Relaxed crystal structures

BaAl2Te4 (P4/nbm), relaxed in r2SCANh:
{"group": "P4/nbm", "origin": 1, "cell": {"a": 8.634, "c": 6.744}, "sites": [["Ba", "2a", 0, 0, 0], ["Al", "2c", 0, 0.5, 0], ["Al", "2d", 0, 0.5, 0.5], ["Te", "8m", 0.1654, 0.6654, 0.2503]]}

SrAl2Te4 (I422), relaxed in r2SCANh:
{"group": "I422", "cell": {"a": 8.393, "c": 6.705}, "sites": [["Sr", "2a", 0, 0, 0], ["Al", "4c", 0, 0.5, 0], ["Te", "8j", 0.1703, 0.6703, 0.25]]}

BaAl2Po4 (P4/nbm), relaxed in r2SCAN+rVV10:
{"group": "P4/nbm", "origin": 1, "cell": {"a": 8.734, "c": 6.88}, "sites": [["Ba", "2a", 0, 0, 0], ["Al", "2c", 0, 0.5, 0], ["Al", "2d", 0, 0.5, 0.5], ["Po", "8m", 0.1722, 0.6722, 0.2526]]}

BaAl2Te4 (Ama2), relaxed in r2SCAN+rVV10:
{"group": "Ama2", "cell": {"a": 12, "b": 11.862, "c": 6.999}, "sites": [["Ba", "4a", 0, 0, 0], ["Al", "4b", 0.25, 0.2238, 0.4961], ["Al", "4b", 0.25, 0.354, 0.0876], ["Te", "8c", 0.0825, 0.249, 0.2544], ["Te", "4b", 0.25, 0.402, 0.7256], ["Te", "4b", 0.25, 0.0591, 0.7394]]}
